Relaxed structures from a DFT study of Fe on B's site at the coherent twin boundary on (111) in BN (F-43m)

They can include metastable forms and reference structures, such as a clean host or a free molecule. Learned potentials proposed many of the starting structures, and made any amorphous part.

A guest at one site (B191FeN192, net moment 5 μB), relaxed in r2SCAN:
384
Lattice="7.6573 -4.4209 0 0 8.8419 0 0 0 33.382" pbc="T T T"
N 3.829 -2.211 1.534
N 6.381 -2.211 1.534
N 0 0 1.535
N 2.552 0 1.534
N 5.105 0 1.533
N 1.276 2.21 1.534
N 3.828 2.21 1.534
N 6.381 2.211 1.534
N 0 4.421 1.534
N 2.552 4.421 1.533
N 5.105 4.421 1.534
N 1.276 6.632 1.534
B 5.105 -2.948 2.054
B 1.276 -0.737 2.054
B 3.828 -0.737 2.053
B 6.381 -0.737 2.053
B 0 1.473 2.054
B 2.552 1.473 2.054
B 5.105 1.474 2.053
B 1.276 3.684 2.053
B 3.829 3.684 2.053
B 6.381 3.684 2.054
B 0 5.895 2.054
B 2.552 5.895 2.053
N 5.105 -2.948 3.615
N 1.276 -0.737 3.616
N 3.828 -0.737 3.613
N 6.381 -0.737 3.613
N 0 1.473 3.616
N 2.552 1.473 3.615
N 5.105 1.474 3.613
N 1.276 3.684 3.613
N 3.829 3.684 3.613
N 6.381 3.684 3.616
N 0 5.895 3.615
N 2.552 5.895 3.613
B 6.382 -3.685 4.137
B 2.553 -1.474 4.134
B 5.104 -1.473 4.133
B 1.275 0.736 4.137
B 3.83 0.738 4.133
B 6.381 0.735 4.133
B 0 2.948 4.134
B 2.554 2.948 4.133
B 5.105 2.947 4.134
B 1.276 5.156 4.133
B 3.828 5.159 4.133
B 0 7.369 4.137
N 6.381 -3.684 5.701
N 2.553 -1.474 5.695
N 5.102 -1.472 5.693
N 1.276 0.737 5.701
N 3.831 0.738 5.693
N 6.381 0.734 5.693
N 0 2.948 5.695
N 2.555 2.949 5.693
N 5.104 2.947 5.695
N 1.276 5.155 5.693
N 3.826 5.159 5.693
N 0 7.368 5.701
B 3.828 -2.21 6.216
B 6.376 -2.206 6.212
B 0 0 6.229
B 2.559 0.002 6.212
B 5.105 0 6.213
B 1.281 2.215 6.212
B 3.829 2.211 6.216
B 6.38 2.204 6.212
B 0 4.42 6.216
B 2.552 4.421 6.213
B 5.098 4.423 6.212
B 1.278 6.625 6.212
N 3.83 -2.211 7.783
N 6.371 -2.197 7.766
N 0 0 7.81
N 2.568 0.002 7.766
N 5.105 0 7.777
N 1.286 2.223 7.766
N 3.827 2.21 7.783
N 6.375 2.196 7.766
N 0 4.423 7.783
N 2.552 4.421 7.777
N 5.089 4.423 7.766
N 1.282 6.617 7.766
B 5.105 -2.948 8.304
B 1.325 -0.765 8.286
B 3.841 -0.739 8.308
B 6.376 -0.725 8.308
B 0 1.531 8.286
B 2.552 1.473 8.304
B 5.097 1.464 8.308
B 1.281 3.696 8.308
B 3.816 3.682 8.308
B 6.332 3.656 8.286
B 0 5.895 8.304
B 2.56 5.884 8.308
N 1.485 -0.857 9.806
N 0 1.715 9.805
N 6.172 3.564 9.806
N 5.113 -2.952 9.885
N 3.869 -0.745 9.893
N 6.367 -0.698 9.893
N 5.078 1.442 9.893
N 2.544 1.469 9.885
N 1.29 3.723 9.893
N 3.788 3.676 9.893
N 0 5.904 9.885
N 2.579 5.863 9.893
B 3.842 -2.218 10.417
B 6.372 -2.159 10.409
Fe 0 0 10.408
B 2.601 -0.018 10.409
B 5.105 0 10.422
B 3.815 2.203 10.417
B 6.341 2.177 10.409
B 1.285 2.262 10.409
B 0 4.437 10.417
B 2.552 4.421 10.422
B 5.055 4.403 10.409
B 1.316 6.598 10.409
N 3.833 -2.213 11.987
N 6.383 -2.207 11.989
N 2.554 -0.004 11.99
N 5.105 0 11.993
N 1.274 2.214 11.989
N 3.824 2.208 11.987
N 6.376 2.211 11.989
N 0 4.426 11.987
N 2.552 4.421 11.993
N 5.103 4.417 11.99
N 1.281 6.632 11.989
N 0 0 12.225
B 2.555 -1.475 12.512
B 5.105 -1.473 12.514
B 3.829 0.736 12.514
B 6.38 0.737 12.514
B 2.552 2.948 12.514
B 5.102 2.946 12.512
B 0 2.951 12.512
B 1.277 5.158 12.514
B 3.828 5.157 12.514
B 6.37 -3.678 12.563
B 1.287 0.743 12.563
B 0 7.355 12.563
N 6.362 -3.673 14.116
N 2.553 -1.474 14.08
N 5.103 -1.473 14.081
N 1.295 0.748 14.116
N 3.83 0.738 14.081
N 6.381 0.735 14.081
N 0 2.948 14.08
N 2.554 2.948 14.081
N 5.104 2.947 14.08
N 1.276 5.156 14.081
N 3.827 5.159 14.081
N 0 7.346 14.116
B 5.096 -2.942 14.618
B 1.281 -0.739 14.617
B 3.829 -0.735 14.601
B 6.38 -0.737 14.601
B 0 1.479 14.617
B 2.561 1.479 14.618
B 5.106 1.473 14.601
B 1.277 3.683 14.601
B 3.828 3.686 14.601
B 6.376 3.681 14.617
B 0 5.885 14.618
B 2.551 5.894 14.601
N 5.099 -2.944 16.175
N 1.278 -0.738 16.174
N 3.828 -0.736 16.166
N 6.38 -0.738 16.166
N 0 1.476 16.174
N 2.558 1.477 16.175
N 5.106 1.474 16.166
N 1.277 3.683 16.166
N 3.829 3.685 16.166
N 6.379 3.683 16.174
N 0 5.888 16.175
N 2.551 5.895 16.166
B 3.826 -2.209 16.691
B 6.379 -2.209 16.691
B 0 0 16.691
B 2.555 0.001 16.691
B 5.105 0 16.686
B 1.278 2.212 16.691
B 3.831 2.212 16.691
B 6.381 2.208 16.691
B 0 4.418 16.691
B 2.552 4.421 16.686
B 5.103 4.422 16.691
B 1.276 6.629 16.691
N 5.105 0 18.249
N 2.552 4.421 18.249
N 3.827 -2.209 18.252
N 6.38 -2.21 18.252
N 0 0 18.251
N 2.553 0 18.252
N 1.277 2.211 18.252
N 3.83 2.211 18.252
N 6.381 2.21 18.252
N 0 4.419 18.252
N 5.104 4.421 18.252
N 1.276 6.63 18.252
B 6.381 -3.684 18.771
B 2.552 -1.474 18.772
B 5.104 -1.473 18.771
B 1.277 0.737 18.771
B 3.829 0.737 18.771
B 6.381 0.736 18.771
B 0 2.947 18.772
B 2.553 2.948 18.771
B 5.105 2.947 18.772
B 1.276 5.157 18.771
B 3.828 5.158 18.771
B 0 7.368 18.771
N 6.381 -3.684 20.332
N 2.552 -1.474 20.333
N 5.105 -1.474 20.332
N 1.276 0.737 20.332
N 3.829 0.737 20.332
N 6.381 0.736 20.332
N 0 2.947 20.333
N 2.553 2.947 20.332
N 5.105 2.947 20.333
N 1.276 5.157 20.332
N 3.828 5.158 20.332
N 0 7.368 20.332
B 5.105 -2.947 20.852
B 1.276 -0.737 20.852
B 3.829 -0.737 20.852
B 6.381 -0.737 20.852
B 0 1.473 20.852
B 2.553 1.474 20.852
B 5.105 1.474 20.852
B 1.276 3.684 20.852
B 3.829 3.684 20.852
B 6.381 3.684 20.852
B 0 5.894 20.852
B 2.552 5.894 20.852
N 5.105 -2.947 22.413
N 1.276 -0.737 22.413
N 3.829 -0.737 22.413
N 6.381 -0.737 22.413
N 0 1.473 22.413
N 2.553 1.474 22.413
N 5.105 1.473 22.413
N 1.276 3.684 22.413
N 3.829 3.684 22.413
N 6.381 3.684 22.413
N 0 5.894 22.413
N 2.552 5.894 22.413
B 3.829 -2.211 22.932
B 6.381 -2.211 22.932
B 0 0 22.932
B 2.552 0 22.932
B 5.105 0 22.932
B 1.276 2.21 22.932
B 3.829 2.21 22.932
B 6.381 2.21 22.932
B 0 4.421 22.932
B 2.552 4.421 22.932
B 5.105 4.421 22.932
B 1.276 6.631 22.932
N 3.829 -2.211 24.493
N 6.381 -2.211 24.493
N 0 0 24.493
N 2.552 0 24.493
N 5.105 0 24.493
N 1.276 2.21 24.493
N 3.829 2.21 24.493
N 6.381 2.21 24.493
N 0 4.421 24.493
N 2.552 4.421 24.493
N 5.105 4.421 24.493
N 1.276 6.631 24.493
B 6.381 -3.684 25.017
B 2.552 -1.474 25.017
B 5.105 -1.474 25.017
B 1.276 0.737 25.017
B 3.829 0.737 25.017
B 6.381 0.737 25.017
B 0 2.947 25.017
B 2.552 2.947 25.017
B 5.105 2.947 25.017
B 1.276 5.158 25.017
B 3.829 5.158 25.017
B 0 7.368 25.017
N 6.381 -3.684 26.591
N 2.552 -1.474 26.591
N 5.105 -1.474 26.591
N 1.276 0.737 26.591
N 3.829 0.737 26.591
N 6.381 0.737 26.591
N 0 2.947 26.591
N 2.552 2.947 26.591
N 5.105 2.947 26.591
N 1.276 5.158 26.591
N 3.829 5.158 26.591
N 0 7.368 26.591
B 3.829 -2.211 27.113
B 6.381 -2.211 27.113
B 0 0 27.113
B 2.552 0 27.113
B 5.105 0 27.113
B 1.276 2.21 27.113
B 3.829 2.21 27.113
B 6.381 2.21 27.113
B 0 4.421 27.113
B 2.552 4.421 27.113
B 5.105 4.421 27.113
B 1.276 6.631 27.113
N 3.829 -2.211 28.673
N 6.381 -2.211 28.673
N 0 0 28.673
N 2.552 0 28.673
N 5.105 0 28.673
N 1.276 2.21 28.673
N 3.829 2.21 28.673
N 6.381 2.21 28.673
N 0 4.421 28.673
N 2.552 4.421 28.673
N 5.105 4.421 28.673
N 1.276 6.631 28.673
B 5.105 -2.947 29.193
B 1.276 -0.737 29.193
B 3.829 -0.737 29.193
B 6.381 -0.737 29.193
B 0 1.473 29.193
B 2.552 1.473 29.193
B 5.105 1.473 29.193
B 1.276 3.684 29.193
B 3.829 3.684 29.193
B 6.381 3.684 29.193
B 0 5.894 29.193
B 2.552 5.894 29.193
N 5.105 -2.947 30.754
N 1.276 -0.737 30.754
N 3.829 -0.737 30.754
N 6.381 -0.737 30.754
N 0 1.473 30.754
N 2.552 1.473 30.754
N 5.105 1.473 30.754
N 1.276 3.684 30.754
N 3.829 3.684 30.754
N 6.381 3.684 30.754
N 0 5.894 30.754
N 2.552 5.894 30.754
B 6.381 -3.684 31.274
B 2.552 -1.474 31.274
B 5.105 -1.474 31.274
B 1.276 0.737 31.274
B 3.829 0.737 31.274
B 6.381 0.737 31.274
B 0 2.947 31.274
B 2.552 2.947 31.274
B 5.105 2.947 31.274
B 1.276 5.158 31.274
B 3.829 5.158 31.274
B 0 7.368 31.274
N 6.381 -3.684 32.835
N 2.552 -1.474 32.835
N 5.105 -1.474 32.835
N 1.276 0.737 32.835
N 3.829 0.737 32.835
N 6.381 0.737 32.835
N 0 2.947 32.835
N 2.552 2.947 32.835
N 5.105 2.947 32.835
N 1.276 5.158 32.835
N 3.829 5.158 32.835
N 0 7.368 32.835
B 3.829 -2.211 33.355
B 6.381 -2.211 33.355
B 0 0 33.355
B 2.552 0 33.355
B 5.105 0 33.354
B 1.276 2.21 33.355
B 3.828 2.21 33.355
B 6.381 2.211 33.355
B 0 4.421 33.355
B 2.552 4.421 33.354
B 5.105 4.421 33.355
B 1.276 6.631 33.355

A guest at one site (B191FeN192, net moment 5 μB), relaxed in r2SCAN:
384
Lattice="7.6573 -4.4209 0 0 8.8419 0 0 0 33.382" pbc="T T T"
N 3.822 -2.206 1.521
N 6.38 -2.211 1.525
N 0 0 1.53
N 2.553 0.002 1.525
N 5.105 0 1.529
N 1.278 2.21 1.525
N 3.836 2.214 1.521
N 6.383 2.209 1.525
N 0 4.413 1.521
N 2.553 4.421 1.529
N 5.105 4.422 1.525
N 1.275 6.63 1.525
B 5.094 -2.941 2.036
B 1.277 -0.737 2.049
B 3.826 -0.734 2.047
B 6.38 -0.741 2.047
B 0 1.474 2.049
B 2.564 1.48 2.036
B 5.109 1.475 2.047
B 1.278 3.68 2.047
B 3.832 3.687 2.047
B 6.381 3.684 2.049
B 0 5.881 2.036
B 2.549 5.896 2.047
N 5.08 -2.933 3.582
N 1.279 -0.738 3.615
N 3.825 -0.731 3.613
N 6.378 -0.743 3.613
N 0 1.477 3.615
N 2.578 1.488 3.582
N 5.112 1.474 3.613
N 1.28 3.678 3.613
N 3.833 3.69 3.613
N 6.379 3.683 3.615
N 0 5.866 3.582
N 2.546 5.895 3.613
B 6.343 -3.662 4.108
B 2.55 -1.472 4.138
B 5.093 -1.466 4.132
B 3.841 0.743 4.132
B 6.381 0.723 4.132
B 1.315 0.759 4.108
B 0 2.944 4.138
B 5.108 2.949 4.138
B 2.565 2.955 4.132
B 1.277 5.144 4.132
B 3.817 5.164 4.132
B 0 7.324 4.108
N 6.185 -3.571 5.624
N 1.473 0.85 5.624
N 0 7.142 5.624
N 2.546 -1.47 5.705
N 5.078 -1.447 5.707
N 3.866 0.746 5.707
N 6.371 0.7 5.707
N 0 2.94 5.705
N 2.58 2.974 5.707
N 5.111 2.951 5.705
N 1.287 5.121 5.707
N 3.792 5.167 5.707
B 3.816 -2.203 6.231
B 6.342 -2.179 6.221
Fe 0 0 6.238
B 2.6 0.018 6.221
B 5.105 0 6.229
B 1.316 2.242 6.221
B 3.842 2.218 6.231
B 6.374 2.161 6.221
B 0 4.405 6.231
B 2.553 4.421 6.229
B 5.058 4.439 6.221
B 1.284 6.582 6.221
N 3.825 -2.208 7.801
N 6.377 -2.212 7.804
N 2.554 0.005 7.804
N 5.105 0 7.803
N 1.281 2.209 7.804
N 3.833 2.213 7.801
N 6.385 2.207 7.804
N 0 4.416 7.801
N 2.553 4.421 7.803
N 5.104 4.425 7.804
N 1.273 6.628 7.804
N 0 0 8.044
B 5.102 -2.946 8.332
B 3.83 -0.735 8.331
B 6.379 -0.737 8.331
B 2.556 1.475 8.332
B 5.106 1.472 8.331
B 1.279 3.684 8.331
B 3.828 3.686 8.331
B 0 5.891 8.332
B 2.552 5.893 8.331
B 1.289 -0.744 8.384
B 0 1.487 8.384
B 6.369 3.677 8.384
N 5.106 -2.948 9.913
N 1.295 -0.748 9.949
N 3.832 -0.738 9.911
N 6.381 -0.734 9.911
N 0 1.495 9.949
N 2.552 1.473 9.913
N 5.103 1.471 9.911
N 1.277 3.687 9.911
N 3.826 3.683 9.911
N 6.363 3.673 9.949
N 0 5.896 9.913
N 2.555 5.892 9.911
B 3.83 -2.211 10.435
B 6.379 -2.203 10.448
B 2.56 -0.001 10.448
B 5.105 0 10.434
B 1.279 2.218 10.448
B 3.828 2.21 10.435
B 6.376 2.204 10.448
B 0 4.422 10.435
B 2.553 4.421 10.434
B 5.098 4.419 10.448
B 1.281 6.625 10.448
B 0 0 10.458
N 3.828 -2.21 11.999
N 6.378 -2.208 12.006
N 0 0 12.009
N 2.557 0.002 12.006
N 5.105 0 11.999
N 1.28 2.213 12.006
N 3.83 2.211 11.999
N 6.381 2.206 12.006
N 0 4.42 11.999
N 2.553 4.421 11.999
N 5.101 4.423 12.006
N 1.277 6.627 12.006
B 6.379 -3.683 12.525
B 2.554 -1.474 12.523
B 5.103 -1.473 12.522
B 1.279 0.738 12.525
B 3.831 0.738 12.522
B 6.381 0.734 12.522
B 0 2.948 12.523
B 2.555 2.948 12.522
B 5.104 2.947 12.523
B 1.277 5.155 12.522
B 3.827 5.159 12.522
B 0 7.365 12.525
N 6.381 -3.684 14.085
N 2.553 -1.474 14.084
N 5.104 -1.473 14.084
N 1.277 0.737 14.085
N 3.83 0.737 14.084
N 6.381 0.735 14.084
N 0 2.947 14.084
N 2.554 2.948 14.084
N 5.105 2.947 14.084
N 1.276 5.156 14.084
N 3.828 5.158 14.084
N 0 7.367 14.085
B 5.104 -2.947 14.604
B 1.277 -0.737 14.604
B 3.829 -0.737 14.604
B 6.381 -0.737 14.604
B 0 1.474 14.604
B 2.554 1.474 14.604
B 5.106 1.473 14.604
B 1.277 3.684 14.604
B 3.829 3.684 14.604
B 6.381 3.684 14.604
B 0 5.893 14.604
B 2.552 5.894 14.604
N 5.105 -2.947 16.164
N 1.277 -0.737 16.164
N 3.829 -0.737 16.165
N 6.381 -0.737 16.165
N 0 1.473 16.164
N 2.553 1.474 16.164
N 5.105 1.473 16.165
N 1.277 3.684 16.165
N 3.829 3.684 16.165
N 6.381 3.684 16.164
N 0 5.894 16.164
N 2.552 5.894 16.165
B 3.829 -2.211 16.684
B 6.381 -2.211 16.684
B 0 0 16.684
B 2.553 0 16.684
B 5.105 0 16.684
B 1.277 2.21 16.684
B 3.829 2.21 16.684
B 6.381 2.21 16.684
B 0 4.42 16.684
B 2.553 4.421 16.684
B 5.105 4.421 16.684
B 1.276 6.631 16.684
N 3.829 -2.211 18.245
N 6.381 -2.211 18.245
N 0 0 18.245
N 2.553 0 18.245
N 5.105 0 18.245
N 1.277 2.21 18.245
N 3.829 2.21 18.245
N 6.381 2.21 18.245
N 0 4.421 18.245
N 2.553 4.421 18.245
N 5.105 4.421 18.245
N 1.276 6.631 18.245
B 6.381 -3.684 18.765
B 2.553 -1.474 18.765
B 5.105 -1.474 18.765
B 1.277 0.737 18.765
B 3.829 0.737 18.765
B 6.381 0.737 18.765
B 0 2.947 18.765
B 2.553 2.947 18.765
B 5.105 2.947 18.765
B 1.276 5.158 18.765
B 3.829 5.158 18.765
B 0 7.368 18.765
N 6.381 -3.684 20.326
N 2.553 -1.474 20.326
N 5.105 -1.474 20.326
N 1.277 0.737 20.326
N 3.829 0.737 20.326
N 6.381 0.737 20.326
N 0 2.947 20.326
N 2.553 2.947 20.326
N 5.105 2.947 20.326
N 1.277 5.158 20.326
N 3.829 5.158 20.326
N 0 7.368 20.326
B 5.105 -2.947 20.845
B 1.277 -0.737 20.845
B 3.829 -0.737 20.845
B 6.381 -0.737 20.845
B 0 1.473 20.845
B 2.553 1.473 20.845
B 5.105 1.473 20.845
B 1.277 3.684 20.845
B 3.829 3.684 20.845
B 6.381 3.684 20.845
B 0 5.894 20.845
B 2.553 5.894 20.845
N 5.105 -2.947 22.406
N 1.277 -0.737 22.406
N 3.829 -0.737 22.406
N 6.381 -0.737 22.406
N 0 1.474 22.406
N 2.553 1.474 22.406
N 5.105 1.474 22.406
N 1.277 3.684 22.406
N 3.829 3.684 22.406
N 6.381 3.684 22.406
N 0 5.894 22.406
N 2.553 5.894 22.406
B 3.829 -2.211 22.926
B 6.381 -2.211 22.926
B 0 0 22.926
B 2.553 0 22.926
B 5.105 0 22.926
B 1.277 2.21 22.926
B 3.829 2.21 22.926
B 6.381 2.21 22.926
B 0 4.421 22.926
B 2.553 4.421 22.926
B 5.105 4.421 22.926
B 1.277 6.631 22.926
N 3.829 -2.211 24.486
N 6.381 -2.211 24.486
N 0 0 24.486
N 2.553 0 24.486
N 5.105 0 24.486
N 1.277 2.21 24.486
N 3.829 2.21 24.486
N 6.381 2.21 24.486
N 0 4.421 24.486
N 2.553 4.421 24.486
N 5.105 4.421 24.486
N 1.277 6.631 24.486
B 6.381 -3.684 25.01
B 2.553 -1.474 25.01
B 5.105 -1.474 25.01
B 1.277 0.737 25.01
B 3.829 0.737 25.01
B 6.381 0.737 25.01
B 0 2.947 25.01
B 2.553 2.947 25.01
B 5.105 2.947 25.01
B 1.277 5.158 25.01
B 3.829 5.158 25.01
B 0 7.368 25.01
N 6.381 -3.684 26.583
N 2.553 -1.474 26.584
N 5.105 -1.474 26.584
N 1.277 0.737 26.583
N 3.829 0.737 26.584
N 6.381 0.737 26.584
N 0 2.947 26.584
N 2.553 2.947 26.584
N 5.105 2.947 26.584
N 1.277 5.158 26.584
N 3.829 5.158 26.584
N 0 7.368 26.583
B 3.829 -2.211 27.106
B 6.381 -2.211 27.106
B 0 0 27.106
B 2.553 0 27.106
B 5.105 0 27.106
B 1.277 2.21 27.106
B 3.829 2.21 27.106
B 6.381 2.21 27.106
B 0 4.421 27.106
B 2.553 4.421 27.106
B 5.105 4.421 27.106
B 1.277 6.631 27.106
N 3.829 -2.211 28.666
N 6.381 -2.211 28.666
N 0 0 28.665
N 2.553 0 28.666
N 5.105 0 28.666
N 1.277 2.21 28.666
N 3.829 2.21 28.666
N 6.381 2.21 28.666
N 0 4.421 28.666
N 2.553 4.421 28.666
N 5.105 4.421 28.666
N 1.277 6.631 28.666
B 5.105 -2.947 29.186
B 1.276 -0.737 29.185
B 3.829 -0.737 29.186
B 6.381 -0.737 29.186
B 0 1.473 29.185
B 2.553 1.474 29.186
B 5.105 1.474 29.186
B 1.277 3.684 29.186
B 3.829 3.684 29.186
B 6.382 3.684 29.185
B 0 5.895 29.186
B 2.553 5.894 29.186
N 5.105 -2.947 30.747
N 1.276 -0.737 30.746
N 3.829 -0.737 30.746
N 6.381 -0.737 30.746
N 0 1.473 30.746
N 2.553 1.474 30.747
N 5.105 1.474 30.746
N 1.277 3.684 30.746
N 3.829 3.684 30.746
N 6.382 3.684 30.746
N 0 5.895 30.747
N 2.553 5.895 30.746
B 6.382 -3.684 31.266
B 2.552 -1.473 31.265
B 5.105 -1.473 31.266
B 1.276 0.737 31.266
B 3.829 0.737 31.266
B 6.381 0.737 31.266
B 0 2.947 31.265
B 2.553 2.947 31.266
B 5.106 2.948 31.265
B 1.277 5.158 31.266
B 3.829 5.158 31.266
B 0 7.368 31.266
N 6.382 -3.684 32.828
N 2.551 -1.473 32.825
N 5.105 -1.473 32.827
N 1.276 0.737 32.828
N 3.83 0.737 32.827
N 6.381 0.736 32.827
N 0 2.946 32.825
N 2.553 2.948 32.827
N 5.107 2.948 32.825
N 1.277 5.157 32.827
N 3.828 5.158 32.827
N 0 7.368 32.828
B 3.826 -2.209 33.344
B 6.381 -2.211 33.346
B 0 0 33.348
B 2.553 0 33.346
B 5.105 0 33.348
B 1.277 2.21 33.346
B 3.832 2.212 33.344
B 6.382 2.211 33.346
B 0 4.417 33.344
B 2.553 4.421 33.348
B 5.105 4.421 33.346
B 1.276 6.631 33.346
